Relaxed surfaces of PtCd21Se22 (P-1)

Miller indices refer to the conventional cell with roughly a = 11.3 Å, b = 10.8 Å, c = 10.7 Å, alpha = 86.8°, beta = 105.3°, gamma = 58.1°. A slab's termination, or an adsorbate's site, needn't be the most stable one. Unless it was free, the lattice is the bulk crystal's, which may come from another functional.

A (110) slab (42 Cd, 2 Pt and 44 Se atoms), relaxed in r2SCAN with the first 48 atoms held:
88
Lattice="10.6584 0 0 3.6869 9.9812 0 0 0 33.3247" pbc="T T F"
Cd 2.306 3.139 11.565
Se 10.572 5.055 11.828
Cd 8.361 6.53 12.004
Se 6.234 8.044 12.166
Pt 0 0 12.448
Se 8.111 1.937 12.729
Cd 5.985 3.451 12.891
Se 3.774 4.926 13.067
Cd 12.04 6.842 13.33
Se 9.799 8.597 13.628
Cd 3.773 0.183 13.738
Se 1.34 1.612 13.776
Cd 9.881 3.524 14.149
Se 13.743 8.708 14.496
Se 7.492 5.315 14.585
Cd 5.283 7.006 14.618
Cd 7.653 0.379 15.016
Se 5.14 2.07 15.395
Cd 3.068 3.859 15.58
Se 11.403 5.33 15.63
Cd 8.996 7.166 15.928
Se 6.691 8.902 16.177
Cd 0.775 0.547 16.361
Se 9.166 2.141 16.546
Cd 6.896 3.862 16.779
Se 4.344 5.859 17.097
Cd 12.845 7.342 17.242
Se 10.687 8.826 17.387
Cd 4.448 0.842 17.705
Se 2.177 2.563 17.938
Cd 10.568 4.157 18.123
Se 8.34 5.783 18.307
Cd 6.034 7.519 18.556
Cd 8.276 0.845 18.904
Se 3.628 9.355 18.854
Se 6.204 2.634 19.089
Cd 3.691 4.325 19.468
Cd 9.747 7.679 19.865
Se 7.538 9.37 19.899
Se 11.946 5.977 19.987
Cd 1.463 1.18 20.335
Se 10.004 3.091 20.708
Cd 7.571 4.521 20.746
Se 5.232 6.088 20.856
Cd 2.991 7.843 21.154
Se 11.257 9.758 21.417
Cd 5.359 1.252 21.592
Se 3.233 2.766 21.755
Se 4.448 1.862 6.807
Se 10.634 3.984 7.205
Se 8.377 0.564 7.314
Cd 2.148 2.735 7.527
Se 5.58 8.481 7.851
Cd 9.594 9.961 7.911
Cd 13.785 9.134 8.636
Cd 7.105 6.632 8.772
Cd 9.089 2.592 8.853
Cd 5.128 3.165 8.971
Cd 11.076 5.588 9.239
Se 3.095 4.922 9.34
Se 9.482 7.776 9.319
Se 7.262 4.31 9.892
Cd 6.333 9.781 10.004
Se 11.151 1.415 10.417
Se 4.599 1.306 10.97
Cd 4.287 6.59 11.009
Se 12.95 8.467 11.091
Cd 10.585 9.85 11.386
Pt 11.405 4.615 22.014
Se 8.841 6.673 22.317
Se 4.539 9.587 22.511
Cd 9.265 1.214 22.947
Cd 6.565 7.797 22.989
Se 12.76 6.235 23.37
Se 6.644 3.705 23.507
Se 10.781 3.194 23.953
Se 4.411 0.001 24.222
Cd 10.528 7.888 24.244
Cd 2.652 1.999 24.303
Cd 4.434 5.039 24.497
Cd 8.689 4.971 24.53
Cd 6.389 1.49 24.767
Cd 3.585 8.523 24.849
Se 12.082 9.861 25.339
Se 5.638 7.172 25.438
Cd 11.88 4.996 25.95
Se 3.285 3.541 26.351
Se 9.785 6.401 26.376
